Relaxed structures from a DFT study of these cases:
- a 2-atom W cluster on bare θ-TaN(0001), ending in Ta
- a single W adatom on bare θ-TaN(0001), ending in Ta
- a 3-atom W cluster on bare θ-TaN(0001), ending in Ta
- a 4-atom W cluster on bare θ-TaN(0001), ending in Ta
- a 5-atom W cluster on bare θ-TaN(0001), ending in Ta
- a 6-atom W cluster on bare θ-TaN(0001), ending in Ta

They can include metastable forms and reference structures, such as a clean host or a free molecule. Learned potentials proposed many of the starting structures, and made any amorphous part.

A slab (N36Ta48W4), relaxed in PBEsol with the first 36 atoms held:
88
Lattice="10.1499 0 0 -5.0749 8.79 0 0 0 27.1" pbc="T T F"
Ta 0 0 2
Ta 5.075 0 2
Ta 2.537 1.465 2
Ta 7.612 1.465 2
Ta 0 2.93 2
Ta 5.075 2.93 2
Ta -2.538 4.395 2
Ta 2.537 4.395 2
Ta 0 5.86 2
Ta 5.075 5.86 2
Ta -2.538 7.325 2
Ta 2.537 7.325 2
N 3.383 0 3.44
N 8.458 0 3.44
N 0.846 1.465 3.44
N 5.921 1.465 3.44
N -1.692 2.93 3.44
N 3.383 2.93 3.44
N 0.846 4.395 3.44
N 5.921 4.395 3.44
N -1.692 5.86 3.44
N 3.383 5.86 3.44
N -4.229 7.325 3.44
N 0.846 7.325 3.44
Ta 0 0 4.88
Ta 5.075 0 4.88
Ta 2.537 1.465 4.88
Ta 7.612 1.465 4.88
Ta 0 2.93 4.88
Ta 5.075 2.93 4.88
Ta -2.538 4.395 4.88
Ta 2.537 4.395 4.88
Ta 0 5.86 4.88
Ta 5.075 5.86 4.88
Ta -2.538 7.325 4.88
Ta 2.537 7.325 4.88
N 0.846 1.463 6.313
N 5.918 1.468 6.314
N -1.693 2.934 6.314
N 3.386 2.931 6.316
N 0.85 4.398 6.311
N 5.92 4.396 6.323
N -1.694 5.859 6.316
N 3.387 5.862 6.319
N 0.847 7.324 6.313
N 5.917 7.323 6.319
N -1.696 8.788 6.311
N 3.385 8.786 6.315
Ta 5.069 -0.001 7.742
Ta 7.611 1.468 7.743
Ta 0.002 2.934 7.742
Ta 2.534 1.466 7.751
Ta 5.072 2.931 7.767
Ta -2.537 4.398 7.767
Ta 2.543 4.4 7.756
Ta 0.001 5.864 7.751
Ta 5.076 5.857 7.776
Ta -2.545 7.322 7.756
Ta 2.54 7.321 7.76
Ta -5.073 8.786 7.76
N 0.866 1.468 9.148
N 5.904 1.462 9.149
N -1.681 2.943 9.149
N 0.866 4.427 9.14
N 0.833 7.309 9.147
N -1.73 8.789 9.141
N 3.367 2.93 9.162
N 5.922 4.393 9.214
N -1.684 5.874 9.161
N 3.39 5.859 9.182
N 5.918 7.319 9.182
N 3.393 8.773 9.159
Ta 2.567 1.449 10.623
Ta 7.629 1.436 10.578
Ta 0.071 2.956 10.568
Ta 2.58 4.391 10.62
Ta -0.001 5.826 10.622
Ta -2.557 7.285 10.62
Ta -0.058 8.74 10.568
Ta -0.007 0.049 10.664
Ta 5.079 2.892 10.674
Ta -2.508 4.374 10.674
Ta 5.069 5.87 10.665
Ta 2.499 7.354 10.662
W 6.321 0.771 12.721
W -1.292 2.237 12.721
W 6.575 3.261 12.816
W 3.543 8.511 12.785

A slab (N36Ta48W4), relaxed in PBEsol with the first 36 atoms held:
88
Lattice="10.1499 0 0 -5.0749 8.79 0 0 0 27.1" pbc="T T F"
Ta 0 0 2
Ta 5.075 0 2
Ta 2.537 1.465 2
Ta 7.612 1.465 2
Ta 0 2.93 2
Ta 5.075 2.93 2
Ta -2.538 4.395 2
Ta 2.537 4.395 2
Ta 0 5.86 2
Ta 5.075 5.86 2
Ta -2.538 7.325 2
Ta 2.537 7.325 2
N 3.383 0 3.44
N 8.458 0 3.44
N 0.846 1.465 3.44
N 5.921 1.465 3.44
N -1.692 2.93 3.44
N 3.383 2.93 3.44
N 0.846 4.395 3.44
N 5.921 4.395 3.44
N -1.692 5.86 3.44
N 3.383 5.86 3.44
N -4.229 7.325 3.44
N 0.846 7.325 3.44
Ta 0 0 4.88
Ta 5.075 0 4.88
Ta 2.537 1.465 4.88
Ta 7.612 1.465 4.88
Ta 0 2.93 4.88
Ta 5.075 2.93 4.88
Ta -2.538 4.395 4.88
Ta 2.537 4.395 4.88
Ta 0 5.86 4.88
Ta 5.075 5.86 4.88
Ta -2.538 7.325 4.88
Ta 2.537 7.325 4.88
N 3.381 0 6.316
N 8.46 0 6.313
N 0.848 1.467 6.318
N 5.919 1.467 6.313
N -1.691 2.931 6.317
N 3.381 2.931 6.318
N 0.846 4.393 6.318
N 5.921 4.397 6.318
N -1.694 5.859 6.318
N 3.384 5.859 6.316
N -4.227 7.324 6.318
N 0.844 7.323 6.313
Ta 5.072 0 7.747
Ta 7.614 1.467 7.747
Ta 2.539 7.323 7.747
Ta 0.004 0 7.753
Ta 2.537 1.464 7.762
Ta -0.001 2.931 7.762
Ta 5.073 2.933 7.753
Ta -2.537 4.395 7.762
Ta 2.538 4.395 7.762
Ta -0.002 5.857 7.753
Ta 5.074 5.86 7.762
Ta -2.538 7.326 7.762
N 8.469 0 9.141
N 5.915 1.475 9.141
N 0.84 7.316 9.14
N 3.373 0 9.17
N 0.862 1.481 9.175
N -1.687 2.939 9.17
N 3.362 2.936 9.175
N 0.851 4.374 9.175
N 5.926 4.417 9.175
N -1.713 5.854 9.175
N 3.388 5.851 9.17
N -4.213 7.31 9.175
Ta 0.029 0 10.591
Ta 5.089 0 10.633
Ta 2.556 1.479 10.643
Ta 7.605 1.453 10.633
Ta 0.003 2.907 10.643
Ta 5.06 2.955 10.592
Ta 2.516 4.405 10.643
Ta 7.591 4.386 10.643
Ta -0.015 5.835 10.591
Ta 5.078 5.884 10.643
Ta -2.519 7.311 10.643
Ta 2.53 7.337 10.633
W 5.911 1.479 12.721
W 0.837 7.309 12.721
W 3.4 8.789 12.721
W 1.691 8.787 14.353

A slab (N36Ta48W4), relaxed in PBEsol with the first 36 atoms held:
88
Lattice="10.1499 0 0 -5.0749 8.79 0 0 0 27.1" pbc="T T F"
Ta 0 0 2
Ta 5.075 0 2
Ta 2.537 1.465 2
Ta 7.612 1.465 2
Ta 0 2.93 2
Ta 5.075 2.93 2
Ta -2.538 4.395 2
Ta 2.537 4.395 2
Ta 0 5.86 2
Ta 5.075 5.86 2
Ta -2.538 7.325 2
Ta 2.537 7.325 2
N 3.383 0 3.44
N 8.458 0 3.44
N 0.846 1.465 3.44
N 5.921 1.465 3.44
N -1.692 2.93 3.44
N 3.383 2.93 3.44
N 0.846 4.395 3.44
N 5.921 4.395 3.44
N -1.692 5.86 3.44
N 3.383 5.86 3.44
N -4.229 7.325 3.44
N 0.846 7.325 3.44
Ta 0 0 4.88
Ta 5.075 0 4.88
Ta 2.537 1.465 4.88
Ta 7.612 1.465 4.88
Ta 0 2.93 4.88
Ta 5.075 2.93 4.88
Ta -2.538 4.395 4.88
Ta 2.537 4.395 4.88
Ta 0 5.86 4.88
Ta 5.075 5.86 4.88
Ta -2.538 7.325 4.88
Ta 2.537 7.325 4.88
N 3.382 0 6.319
N 8.458 0 6.321
N 0.847 1.466 6.319
N 5.919 1.466 6.32
N -1.692 2.932 6.319
N 3.383 2.93 6.32
N 0.846 4.396 6.319
N 5.921 4.394 6.319
N -1.692 5.86 6.32
N 3.383 5.859 6.32
N -4.228 7.324 6.32
N 0.844 7.324 6.32
Ta 0.003 0 7.753
Ta 5.072 0 7.753
Ta 2.538 1.467 7.759
Ta 7.611 1.467 7.753
Ta 0.001 2.932 7.753
Ta 5.073 2.93 7.759
Ta -2.536 4.396 7.759
Ta 2.539 4.394 7.759
Ta -0.002 5.86 7.759
Ta 5.076 5.858 7.753
Ta -2.537 7.323 7.759
Ta 2.536 7.323 7.753
N 3.357 0 9.167
N 8.458 0 9.177
N 0.861 1.48 9.162
N 5.9 1.471 9.162
N 3.383 2.93 9.186
N -1.687 2.951 9.162
N 0.859 4.418 9.167
N 5.934 4.372 9.167
N 3.388 5.84 9.162
N -1.692 5.86 9.186
N -4.214 7.31 9.162
N 0.825 7.319 9.162
Ta 0.025 0 10.623
Ta 5.013 0 10.59
Ta 2.537 1.47 10.645
Ta 7.6 1.487 10.623
Ta 5.071 2.927 10.645
Ta 0.031 2.983 10.59
Ta -2.534 4.397 10.645
Ta 2.541 4.393 10.645
Ta 5.106 5.806 10.59
Ta -0.004 5.862 10.645
Ta -2.538 7.32 10.645
Ta 2.525 7.304 10.624
W 6.763 0.001 12.693
W -0.844 1.469 12.692
W 4.231 7.323 12.693
W 8.459 0.002 14.333

A slab (N36Ta48W4, net moment 4 μB), relaxed in r2SCAN+rVV10 with the first 36 atoms held:
88
Lattice="10.1499 0 0 -5.0749 8.79 0 0 0 27.1" pbc="T T F"
Ta 0 0 2
Ta 5.075 0 2
Ta 2.537 1.465 2
Ta 7.612 1.465 2
Ta 0 2.93 2
Ta 5.075 2.93 2
Ta -2.538 4.395 2
Ta 2.537 4.395 2
Ta 0 5.86 2
Ta 5.075 5.86 2
Ta -2.538 7.325 2
Ta 2.537 7.325 2
N 3.383 0 3.44
N 8.458 0 3.44
N 0.846 1.465 3.44
N 5.921 1.465 3.44
N -1.692 2.93 3.44
N 3.383 2.93 3.44
N 0.846 4.395 3.44
N 5.921 4.395 3.44
N -1.692 5.86 3.44
N 3.383 5.86 3.44
N -4.229 7.325 3.44
N 0.846 7.325 3.44
Ta 0 0 4.88
Ta 5.075 0 4.88
Ta 2.537 1.465 4.88
Ta 7.612 1.465 4.88
Ta 0 2.93 4.88
Ta 5.075 2.93 4.88
Ta -2.538 4.395 4.88
Ta 2.537 4.395 4.88
Ta 0 5.86 4.88
Ta 5.075 5.86 4.88
Ta -2.538 7.325 4.88
Ta 2.537 7.325 4.88
N 0.846 1.463 6.318
N 5.919 1.468 6.32
N -1.694 2.933 6.32
N 3.386 2.931 6.322
N 0.849 4.398 6.317
N 5.92 4.396 6.329
N -1.694 5.859 6.322
N 3.386 5.862 6.325
N 0.847 7.323 6.318
N 5.917 7.323 6.325
N -1.696 8.788 6.317
N 3.385 8.786 6.322
Ta 5.07 0 7.753
Ta 2.533 1.466 7.762
Ta 7.611 1.467 7.757
Ta 0.002 2.934 7.753
Ta 5.072 2.931 7.779
Ta -2.538 4.397 7.779
Ta 2.542 4.4 7.767
Ta 0.001 5.864 7.762
Ta 5.077 5.857 7.787
Ta -2.545 7.323 7.767
Ta 2.54 7.321 7.772
Ta -5.073 8.786 7.772
N 3.346 -0.001 9.155
N 0.865 1.469 9.164
N 5.904 1.464 9.166
N -1.682 2.944 9.166
N 3.367 2.931 9.178
N 0.865 4.427 9.155
N 5.922 4.392 9.233
N -1.685 5.875 9.178
N 3.39 5.857 9.201
N 0.832 7.31 9.164
N 5.919 7.317 9.201
N 3.392 8.774 9.178
Ta 7.629 1.436 10.611
Ta 0.075 2.957 10.589
Ta -0.062 8.738 10.589
Ta -0.004 0.045 10.693
Ta 2.572 1.45 10.652
Ta 5.077 2.893 10.703
Ta -2.507 4.375 10.703
Ta 2.581 4.386 10.651
Ta -0.005 5.822 10.652
Ta 5.07 5.869 10.692
Ta -2.552 7.282 10.651
Ta 2.5 7.351 10.693
W 6.325 0.75 12.738
W -1.274 2.222 12.738
W 6.575 3.263 12.848
W 3.562 8.479 12.818

A slab (N36Ta48W4), relaxed in RPBE with the first 36 atoms held:
88
Lattice="10.1499 0 0 -5.0749 8.79 0 0 0 27.1" pbc="T T F"
Ta 0 0 2
Ta 5.075 0 2
Ta 2.537 1.465 2
Ta 7.612 1.465 2
Ta 0 2.93 2
Ta 5.075 2.93 2
Ta -2.538 4.395 2
Ta 2.537 4.395 2
Ta 0 5.86 2
Ta 5.075 5.86 2
Ta -2.538 7.325 2
Ta 2.537 7.325 2
N 3.383 0 3.44
N 8.458 0 3.44
N 0.846 1.465 3.44
N 5.921 1.465 3.44
N -1.692 2.93 3.44
N 3.383 2.93 3.44
N 0.846 4.395 3.44
N 5.921 4.395 3.44
N -1.692 5.86 3.44
N 3.383 5.86 3.44
N -4.229 7.325 3.44
N 0.846 7.325 3.44
Ta 0 0 4.88
Ta 5.075 0 4.88
Ta 2.537 1.465 4.88
Ta 7.612 1.465 4.88
Ta 0 2.93 4.88
Ta 5.075 2.93 4.88
Ta -2.538 4.395 4.88
Ta 2.537 4.395 4.88
Ta 0 5.86 4.88
Ta 5.075 5.86 4.88
Ta -2.538 7.325 4.88
Ta 2.537 7.325 4.88
N 0.846 1.463 6.341
N 5.919 1.468 6.343
N -1.694 2.933 6.343
N 3.386 2.931 6.344
N 0.849 4.397 6.339
N -1.694 5.858 6.344
N 3.386 5.862 6.347
N 0.847 7.324 6.341
N 5.917 7.324 6.347
N -1.695 8.788 6.339
N 3.385 8.787 6.344
N 5.92 4.396 6.351
Ta 5.071 0 7.797
Ta 2.534 1.466 7.805
Ta 7.611 1.467 7.803
Ta 0.002 2.933 7.797
Ta 5.073 2.932 7.823
Ta -2.538 4.397 7.823
Ta 2.543 4.399 7.81
Ta 0 5.863 7.805
Ta 5.076 5.858 7.83
Ta -2.544 7.323 7.81
Ta 2.54 7.322 7.816
Ta -5.073 8.786 7.816
N 0.865 1.468 9.23
N 5.907 1.462 9.236
N -1.683 2.941 9.236
N 3.371 2.931 9.246
N 0.864 4.423 9.223
N -1.686 5.871 9.246
N 0.833 7.309 9.23
N -1.725 8.788 9.223
N 3.39 8.778 9.249
N 5.921 4.394 9.3
N 3.388 5.86 9.267
N 5.918 7.321 9.267
Ta 2.567 1.45 10.734
Ta 7.626 1.441 10.702
Ta 0.068 2.954 10.678
Ta 2.577 4.391 10.732
Ta -0.002 5.827 10.734
Ta -2.554 7.288 10.732
Ta -0.055 8.743 10.678
Ta -0.004 0.044 10.78
Ta 5.075 2.899 10.791
Ta -2.511 4.379 10.791
Ta 5.068 5.872 10.774
Ta 2.501 7.351 10.78
W 6.307 0.764 12.892
W -1.278 2.245 12.892
W 6.562 3.284 12.988
W 3.555 8.492 12.962

A slab (N36Ta48W4, net moment 3.8 μB), relaxed in r2SCAN+rVV10 with the first 36 atoms held:
88
Lattice="10.1499 0 0 -5.0749 8.79 0 0 0 27.1" pbc="T T F"
Ta 0 0 2
Ta 5.075 0 2
Ta 2.537 1.465 2
Ta 7.612 1.465 2
Ta 0 2.93 2
Ta 5.075 2.93 2
Ta -2.538 4.395 2
Ta 2.537 4.395 2
Ta 0 5.86 2
Ta 5.075 5.86 2
Ta -2.538 7.325 2
Ta 2.537 7.325 2
N 3.383 0 3.44
N 8.458 0 3.44
N 0.846 1.465 3.44
N 5.921 1.465 3.44
N -1.692 2.93 3.44
N 3.383 2.93 3.44
N 0.846 4.395 3.44
N 5.921 4.395 3.44
N -1.692 5.86 3.44
N 3.383 5.86 3.44
N -4.229 7.325 3.44
N 0.846 7.325 3.44
Ta 0 0 4.88
Ta 5.075 0 4.88
Ta 2.537 1.465 4.88
Ta 7.612 1.465 4.88
Ta 0 2.93 4.88
Ta 5.075 2.93 4.88
Ta -2.538 4.395 4.88
Ta 2.537 4.395 4.88
Ta 0 5.86 4.88
Ta 5.075 5.86 4.88
Ta -2.538 7.325 4.88
Ta 2.537 7.325 4.88
N 3.381 0 6.323
N 8.461 0 6.319
N 0.848 1.467 6.323
N 5.919 1.467 6.319
N -1.691 2.932 6.323
N 3.38 2.931 6.323
N 0.846 4.392 6.323
N 5.921 4.398 6.323
N -1.695 5.859 6.323
N 3.384 5.858 6.323
N -4.227 7.323 6.323
N 0.844 7.323 6.319
Ta 0.004 0 7.764
Ta 5.072 0 7.759
Ta 2.537 1.465 7.774
Ta 7.613 1.467 7.759
Ta 0 2.93 7.774
Ta 5.073 2.933 7.764
Ta -2.537 4.395 7.774
Ta 2.538 4.395 7.774
Ta -0.002 5.857 7.764
Ta 5.075 5.86 7.774
Ta -2.538 7.325 7.774
Ta 2.539 7.323 7.759
N 3.373 0 9.188
N 8.469 0 9.157
N 0.86 1.48 9.192
N 5.915 1.474 9.158
N -1.687 2.938 9.188
N 3.363 2.935 9.192
N 0.851 4.375 9.192
N 5.926 4.415 9.192
N -1.712 5.855 9.192
N 3.388 5.852 9.188
N -4.215 7.31 9.192
N 0.84 7.316 9.157
Ta 0.031 0 10.614
Ta 5.059 2.957 10.614
Ta -0.016 5.833 10.614
Ta 5.089 0 10.658
Ta 2.557 1.48 10.674
Ta 7.605 1.453 10.658
Ta 0.003 2.905 10.674
Ta 2.514 4.405 10.674
Ta 7.589 4.385 10.674
Ta 5.078 5.885 10.674
Ta -2.518 7.31 10.674
Ta 2.53 7.337 10.658
W 8.482 -0.001 12.751
W 5.908 1.485 12.75
W 0.834 7.303 12.751
W 1.691 8.789 14.374

A slab (N36Ta48W4), relaxed in RPBE with the first 36 atoms held:
88
Lattice="10.1499 0 0 -5.0749 8.79 0 0 0 27.1" pbc="T T F"
Ta 0 0 2
Ta 5.075 0 2
Ta 2.537 1.465 2
Ta 7.612 1.465 2
Ta 0 2.93 2
Ta 5.075 2.93 2
Ta -2.538 4.395 2
Ta 2.537 4.395 2
Ta 0 5.86 2
Ta 5.075 5.86 2
Ta -2.538 7.325 2
Ta 2.537 7.325 2
N 3.383 0 3.44
N 8.458 0 3.44
N 0.846 1.465 3.44
N 5.921 1.465 3.44
N -1.692 2.93 3.44
N 3.383 2.93 3.44
N 0.846 4.395 3.44
N 5.921 4.395 3.44
N -1.692 5.86 3.44
N 3.383 5.86 3.44
N -4.229 7.325 3.44
N 0.846 7.325 3.44
Ta 0 0 4.88
Ta 5.075 0 4.88
Ta 2.537 1.465 4.88
Ta 7.612 1.465 4.88
Ta 0 2.93 4.88
Ta 5.075 2.93 4.88
Ta -2.538 4.395 4.88
Ta 2.537 4.395 4.88
Ta 0 5.86 4.88
Ta 5.075 5.86 4.88
Ta -2.538 7.325 4.88
Ta 2.537 7.325 4.88
N 3.382 0 6.345
N 8.46 0 6.342
N 0.848 1.466 6.346
N 5.92 1.467 6.342
N -1.691 2.931 6.345
N 3.381 2.931 6.346
N 0.846 4.393 6.346
N 5.921 4.397 6.346
N -1.694 5.859 6.346
N 3.384 5.859 6.345
N -4.227 7.324 6.346
N 0.845 7.323 6.342
Ta 0.003 0 7.808
Ta 5.073 0 7.806
Ta 2.537 1.465 7.817
Ta 7.613 1.467 7.806
Ta -0.001 2.93 7.817
Ta 5.073 2.933 7.808
Ta -2.537 4.395 7.817
Ta 2.538 4.395 7.817
Ta -0.002 5.857 7.808
Ta 5.074 5.86 7.817
Ta -2.538 7.325 7.817
Ta 2.538 7.323 7.806
N 8.47 0 9.228
N 5.914 1.476 9.228
N 0.839 7.314 9.228
N 3.374 0 9.255
N 0.861 1.479 9.259
N -1.687 2.938 9.255
N 3.363 2.936 9.259
N 0.85 4.375 9.259
N 5.925 4.416 9.259
N -1.712 5.854 9.259
N 3.388 5.852 9.255
N -4.214 7.311 9.259
Ta 0.033 0 10.702
Ta 5.058 2.959 10.702
Ta -0.017 5.831 10.702
Ta 5.088 0 10.752
Ta 2.557 1.48 10.756
Ta 7.605 1.453 10.753
Ta 0.003 2.906 10.756
Ta 2.515 4.405 10.756
Ta 7.59 4.386 10.756
Ta 5.078 5.884 10.756
Ta -2.518 7.31 10.756
Ta 2.53 7.337 10.752
W 8.489 0 12.886
W 5.905 1.491 12.885
W 0.83 7.298 12.886
W 1.691 8.789 14.549

A slab (N36Ta48W5), relaxed in PBEsol with the first 36 atoms held:
89
Lattice="10.1499 0 0 -5.0749 8.79 0 0 0 27.1" pbc="T T F"
Ta 0 0 2
Ta 5.075 0 2
Ta 2.537 1.465 2
Ta 7.612 1.465 2
Ta 0 2.93 2
Ta 5.075 2.93 2
Ta -2.538 4.395 2
Ta 2.537 4.395 2
Ta 0 5.86 2
Ta 5.075 5.86 2
Ta -2.538 7.325 2
Ta 2.537 7.325 2
N 3.383 0 3.44
N 8.458 0 3.44
N 0.846 1.465 3.44
N 5.921 1.465 3.44
N -1.692 2.93 3.44
N 3.383 2.93 3.44
N 0.846 4.395 3.44
N 5.921 4.395 3.44
N -1.692 5.86 3.44
N 3.383 5.86 3.44
N -4.229 7.325 3.44
N 0.846 7.325 3.44
Ta 0 0 4.88
Ta 5.075 0 4.88
Ta 2.537 1.465 4.88
Ta 7.612 1.465 4.88
Ta 0 2.93 4.88
Ta 5.075 2.93 4.88
Ta -2.538 4.395 4.88
Ta 2.537 4.395 4.88
Ta 0 5.86 4.88
Ta 5.075 5.86 4.88
Ta -2.538 7.325 4.88
Ta 2.537 7.325 4.88
N 3.386 0.001 6.312
N 8.457 0.003 6.318
N 0.842 1.464 6.315
N 5.923 1.467 6.324
N 3.387 2.933 6.316
N 8.459 2.925 6.318
N 0.846 4.394 6.316
N 5.921 4.392 6.316
N -1.693 5.855 6.309
N 3.382 5.863 6.312
N 0.846 7.328 6.314
N 5.917 7.325 6.311
Ta 2.542 1.467 7.745
Ta 0.001 5.861 7.745
Ta -2.539 7.319 7.737
Ta 5.077 0.001 7.762
Ta 10.144 0 7.757
Ta 7.611 1.468 7.776
Ta 0.001 2.928 7.759
Ta 5.077 2.934 7.769
Ta 2.541 4.399 7.75
Ta 7.612 4.386 7.758
Ta 5.075 5.861 7.75
Ta 2.54 7.331 7.759
N -1.705 5.83 9.124
N 0.863 7.334 9.146
N 5.913 7.304 9.136
N -1.695 8.78 9.149
N 8.445 0.001 9.189
N 0.842 1.449 9.153
N 5.92 1.468 9.21
N 3.388 2.947 9.161
N 8.454 2.925 9.184
N 0.842 4.416 9.156
N 5.936 4.409 9.172
N 3.399 5.892 9.151
Ta 2.51 1.444 10.584
Ta 7.611 4.372 10.634
Ta 2.499 4.499 10.622
Ta 5.064 5.846 10.616
Ta -0.029 5.893 10.605
Ta -2.562 7.262 10.563
Ta 2.507 7.359 10.642
Ta -5.04 8.75 10.649
Ta 7.616 1.444 10.666
Ta 0.041 2.941 10.668
Ta 5.041 2.951 10.666
Ta -0.019 8.787 10.667
W 0.624 4.567 12.675
W -2.384 8.753 12.749
W 0.537 1.43 12.786
W 4.642 1.45 12.785
W 2.519 2.94 12.757

A slab (N36Ta48W5), relaxed in PBEsol with the first 36 atoms held:
89
Lattice="10.1499 0 0 -5.0749 8.79 0 0 0 27.1" pbc="T T F"
Ta 0 0 2
Ta 5.075 0 2
Ta 2.537 1.465 2
Ta 7.612 1.465 2
Ta 0 2.93 2
Ta 5.075 2.93 2
Ta -2.538 4.395 2
Ta 2.537 4.395 2
Ta 0 5.86 2
Ta 5.075 5.86 2
Ta -2.538 7.325 2
Ta 2.537 7.325 2
N 3.383 0 3.44
N 8.458 0 3.44
N 0.846 1.465 3.44
N 5.921 1.465 3.44
N -1.692 2.93 3.44
N 3.383 2.93 3.44
N 0.846 4.395 3.44
N 5.921 4.395 3.44
N -1.692 5.86 3.44
N 3.383 5.86 3.44
N -4.229 7.325 3.44
N 0.846 7.325 3.44
Ta 0 0 4.88
Ta 5.075 0 4.88
Ta 2.537 1.465 4.88
Ta 7.612 1.465 4.88
Ta 0 2.93 4.88
Ta 5.075 2.93 4.88
Ta -2.538 4.395 4.88
Ta 2.537 4.395 4.88
Ta 0 5.86 4.88
Ta 5.075 5.86 4.88
Ta -2.538 7.325 4.88
Ta 2.537 7.325 4.88
N 8.459 0 6.315
N 0.848 1.463 6.315
N 5.919 1.463 6.312
N 3.385 2.927 6.312
N 8.454 2.932 6.316
N 0.843 4.397 6.312
N 5.923 4.397 6.316
N -1.695 5.861 6.324
N 3.388 5.862 6.309
N -4.226 7.328 6.318
N 0.842 7.324 6.314
N -1.694 8.788 6.318
Ta 7.607 1.467 7.75
Ta -0.004 2.933 7.745
Ta 2.543 4.397 7.737
Ta 2.536 7.326 7.745
Ta 0.001 0.002 7.759
Ta 5.068 -0.001 7.759
Ta 2.541 1.46 7.758
Ta 5.074 2.93 7.751
Ta 7.608 4.395 7.769
Ta -0.002 5.861 7.762
Ta 5.083 5.865 7.758
Ta -2.54 7.322 7.776
N 3.405 2.934 9.136
N 3.416 5.863 9.124
N 0.829 7.335 9.145
N 0.861 1.471 9.154
N 5.885 1.463 9.151
N 8.441 2.925 9.161
N 0.855 4.397 9.15
N 5.9 4.401 9.173
N -1.695 5.858 9.211
N -4.223 7.324 9.184
N -1.686 8.778 9.189
N 3.367 8.776 9.155
Ta 7.541 1.38 10.62
Ta 0.032 2.917 10.584
Ta 5.095 2.927 10.618
Ta 2.605 4.404 10.563
Ta 5.095 5.872 10.634
Ta 2.523 7.282 10.604
Ta -0.016 8.746 10.643
Ta 10.118 0.03 10.669
Ta 2.554 1.516 10.651
Ta 7.611 4.357 10.666
Ta 0.01 5.846 10.667
Ta -2.521 7.339 10.666
W 1.226 3.811 12.75
W 3.341 8.511 12.674
W 1.026 1.222 12.786
W 8.874 2.178 12.756
W -1.041 4.76 12.785

A slab (N36Ta48W5), relaxed in PBEsol with the first 36 atoms held:
89
Lattice="10.1499 0 0 -5.0749 8.79 0 0 0 27.1" pbc="T T F"
Ta 0 0 2
Ta 5.075 0 2
Ta 2.537 1.465 2
Ta 7.612 1.465 2
Ta 0 2.93 2
Ta 5.075 2.93 2
Ta -2.538 4.395 2
Ta 2.537 4.395 2
Ta 0 5.86 2
Ta 5.075 5.86 2
Ta -2.538 7.325 2
Ta 2.537 7.325 2
N 3.383 0 3.44
N 8.458 0 3.44
N 0.846 1.465 3.44
N 5.921 1.465 3.44
N -1.692 2.93 3.44
N 3.383 2.93 3.44
N 0.846 4.395 3.44
N 5.921 4.395 3.44
N -1.692 5.86 3.44
N 3.383 5.86 3.44
N -4.229 7.325 3.44
N 0.846 7.325 3.44
Ta 0 0 4.88
Ta 5.075 0 4.88
Ta 2.537 1.465 4.88
Ta 7.612 1.465 4.88
Ta 0 2.93 4.88
Ta 5.075 2.93 4.88
Ta -2.538 4.395 4.88
Ta 2.537 4.395 4.88
Ta 0 5.86 4.88
Ta 5.075 5.86 4.88
Ta -2.538 7.325 4.88
Ta 2.537 7.325 4.88
N 0.84 1.466 6.314
N 5.925 1.459 6.316
N -1.691 2.931 6.32
N 3.38 2.935 6.309
N 0.844 4.398 6.322
N 5.923 4.4 6.314
N -1.69 5.86 6.32
N 3.382 5.863 6.321
N 0.847 7.323 6.323
N 5.919 7.325 6.32
N -1.689 8.783 6.315
N 3.383 8.788 6.32
Ta 2.536 1.463 7.727
Ta 5.077 2.93 7.727
Ta 7.616 1.462 7.76
Ta -0.004 2.934 7.761
Ta -2.535 4.398 7.759
Ta 2.533 4.402 7.757
Ta 0.003 5.859 7.771
Ta 5.073 5.865 7.761
Ta -2.537 7.321 7.759
Ta 2.537 7.322 7.771
Ta 0.004 8.783 7.759
Ta 5.07 8.789 7.759
N 3.374 2.946 9.119
N 5.933 1.445 9.153
N 0.831 1.456 9.157
N -1.7 2.943 9.165
N 0.836 4.403 9.189
N 5.937 4.406 9.155
N -1.684 5.843 9.185
N 3.381 5.871 9.189
N 0.852 7.314 9.188
N 5.911 7.338 9.165
N -1.68 8.77 9.152
N 3.393 8.775 9.186
Ta 2.514 1.451 10.541
Ta 5.104 2.945 10.54
Ta 7.627 1.459 10.634
Ta -0.032 2.942 10.623
Ta 5.078 5.893 10.624
Ta -2.541 7.312 10.63
Ta 2.548 7.35 10.648
Ta 5.061 0.025 10.681
Ta 2.551 4.368 10.679
Ta 7.6 4.373 10.651
Ta -0.029 5.862 10.65
Ta -5.049 8.789 10.653
W 1.879 2.66 12.726
W 4.34 4.077 12.724
W 3.259 0.209 12.756
W 5.767 1.668 12.757
W 3.816 2.125 14.155
